Relaxed surfaces of Ba2MgMoO6 (Fm-3m)

Miller indices refer to the conventional cell with roughly a = 8.1 Å. A slab's termination, or an adsorbate's site, needn't be the most stable one. Unless it was free, the lattice is the bulk crystal's, which may come from another functional.

A (110) slab (8 Ba, 4 Mg, 4 Mo and 24 O atoms), relaxed in r2SCAN:
40
Lattice="5.7262 0 0 0 8.0981 0 0 0 27.1168" pbc="T T F"
O 1.463 0 7.999
O 4.264 0 7.999
Mo 2.863 0 9.076
O 2.863 2.014 9.239
O 2.863 6.084 9.239
Ba 0 1.858 9.327
Ba 0 6.24 9.327
Mg 2.863 4.049 9.563
O 1.485 0 10.671
O 4.241 0 10.671
O 1.306 4.049 10.687
O 4.42 4.049 10.687
Mg 0 0 12.131
Ba 2.863 1.94 12.076
O 0 2.128 12.136
Mo 0 4.049 12.144
O 0 5.971 12.136
Ba 2.863 6.158 12.076
O 1.383 4.049 13.433
O 4.343 4.049 13.433
O 1.48 0 13.684
O 4.246 0 13.684
Mo 2.863 0 14.973
O 2.863 1.921 14.98
Ba 0 2.109 15.041
Mg 2.863 4.049 14.986
Ba 0 5.989 15.041
O 2.863 6.177 14.98
O 1.557 0 16.43
O 4.17 0 16.43
O 1.378 4.049 16.446
O 4.348 4.049 16.446
Mg 0 0 17.554
Ba 2.863 2.191 17.79
Ba 2.863 5.907 17.79
O 0 2.035 17.878
O 0 6.063 17.878
Mo 0 4.049 18.041
O 1.4 4.049 19.118
O 4.326 4.049 19.118

A (100) slab (6 Ba, 3 Mg, 3 Mo and 18 O atoms), relaxed in r2SCAN with the first 10 atoms held:
30
Lattice="5.7262 0 0 0 5.7262 0 0 0 26.0186" pbc="T T F"
O 2.863 2.863 11.949
Ba 2.863 0 12.045
Ba 0 2.863 12.045
O 0 0 12.141
Mo 0 0 14.07
O 1.364 1.364 14.07
O 4.363 1.364 14.07
Mg 2.863 2.863 14.07
O 1.364 4.363 14.07
O 4.363 4.363 14.07
O 0 0 7.878
Ba 2.863 0 8.063
Ba 0 2.863 8.063
O 2.863 2.863 8.08
Mg 0 0 9.913
O 1.502 1.502 10.007
O 4.224 1.502 10.007
Mo 2.863 2.863 10.01
O 1.502 4.224 10.007
O 4.224 4.224 10.007
O 0 0 16.023
O 2.863 2.863 16.114
Ba 2.863 0 16.161
Ba 0 2.863 16.161
Mo 2.863 2.863 17.941
Mg 0 0 18.102
O 1.535 1.535 18.122
O 4.191 1.535 18.122
O 1.535 4.191 18.122
O 4.191 4.191 18.122

A (111) slab (12 Ba, 6 Mg, 6 Mo and 36 O atoms), relaxed in r2SCAN:
60
Lattice="5.7262 0 0 0 9.9181 0 0 0 29.8264" pbc="T T F"
Mg 0 9.917 8.403
O 1.51 0.886 8.995
O 4.217 0.886 8.995
O 0 8.184 9.041
Ba 0 3.415 9.116
O 2.863 3.206 9.164
O 1.35 5.845 9.203
O 4.377 5.845 9.203
Ba 2.863 8.142 9.226
Mo 2.863 1.706 10.163
Mo 0 6.558 10.185
O 2.863 0.061 11.277
O 1.474 2.413 11.296
O 4.252 2.413 11.296
O 0 5.011 11.364
Ba 2.863 4.98 11.381
O 1.366 7.444 11.359
O 4.36 7.444 11.359
Ba 0 9.884 11.509
Mg 0 3.306 12.586
Mg 2.863 8.266 12.564
Ba 2.863 1.659 13.724
Ba 0 6.605 13.71
O 0 1.574 13.794
O 1.502 4.164 13.795
O 4.224 4.164 13.795
O 2.863 6.533 13.805
O 1.367 9.137 13.806
O 4.359 9.137 13.806
Mo 0 0 14.913
Mo 2.863 4.959 14.913
O 1.367 0.781 16.02
O 4.359 0.781 16.02
O 2.863 3.385 16.021
O 1.502 5.754 16.031
O 4.224 5.754 16.031
O 0 8.344 16.032
Ba 0 3.313 16.116
Ba 2.863 8.26 16.102
Mg 0 6.612 17.24
Mg 2.863 1.652 17.263
Ba 0 0.034 18.317
Ba 2.863 4.938 18.445
O 1.366 2.474 18.467
O 4.36 2.474 18.467
O 0 4.908 18.462
O 1.474 7.505 18.531
O 4.252 7.505 18.531
O 2.863 9.857 18.549
Mo 0 3.36 19.642
Mo 2.863 8.212 19.663
Ba 2.863 1.776 20.6
O 1.35 4.073 20.623
O 4.377 4.073 20.623
Ba 0 6.503 20.71
O 2.863 6.712 20.663
O 0 1.734 20.785
O 1.51 9.032 20.831
O 4.217 9.032 20.831
Mg 0 0.001 21.423

A (210) slab (12 Ba, 6 Mg, 6 Mo and 36 O atoms), relaxed in r2SCAN with the first 30 atoms held:
60
Lattice="8.0981 0 0 -4.0491 9.054 0 0 0 27.4415" pbc="T T F"
O 0 0.948 11.35
O -2.12 5.432 11.436
Mg 0 5.432 11.436
O 2.12 5.432 11.436
Mo 4.049 5.432 11.436
O 4.049 0.862 11.522
Ba 2.025 2.716 12.341
Ba 6.074 2.716 12.341
O 4.049 7.157 12.298
O 0 7.329 12.384
Mg 0 0 13.247
O 2.12 0 13.247
Mo 4.049 0 13.247
O 5.978 0 13.247
O 4.049 4.57 13.161
O 0 4.484 13.332
O 4.049 1.725 14.109
O 0 1.897 14.195
Ba -2.025 6.338 14.152
Ba 2.025 6.338 14.152
O 0 8.191 14.972
Mo 0 3.622 15.057
O 1.929 3.622 15.057
Mg 4.049 3.622 15.057
O 6.17 3.622 15.057
O 4.049 8.106 15.143
O 0 5.347 15.92
Ba 2.025 0.905 15.963
Ba 6.074 0.905 15.963
O 4.049 5.518 16.006
O 0 2.857 8.05
O 0 0.108 8.826
Ba -1.837 4.585 8.909
Ba 1.837 4.585 8.909
Mo 0 1.75 9.495
O 0 6.299 9.532
O 2.031 1.816 9.585
O 6.067 1.816 9.585
O 4.049 6.203 9.715
Mg 4.049 1.907 9.89
O 4.049 3.713 10.521
Ba -2.066 8.122 10.488
Ba 2.066 8.122 10.488
O 0 3.54 10.575
Mg 0 7.32 16.728
O 0 2.837 16.833
O -2.085 7.2 16.844
O 2.085 7.2 16.844
Mo 4.049 7.273 16.983
O 4.049 2.837 17.082
Ba 2.137 4.561 17.666
Ba 5.961 4.561 17.666
O 4.049 8.997 17.668
O 0 9.034 17.866
Mg 0 1.676 18.46
O 4.049 6.257 18.478
O 2.122 1.981 18.586
O 5.976 1.981 18.586
Mo 4.049 1.588 18.675
O 4.049 1.577 20.374
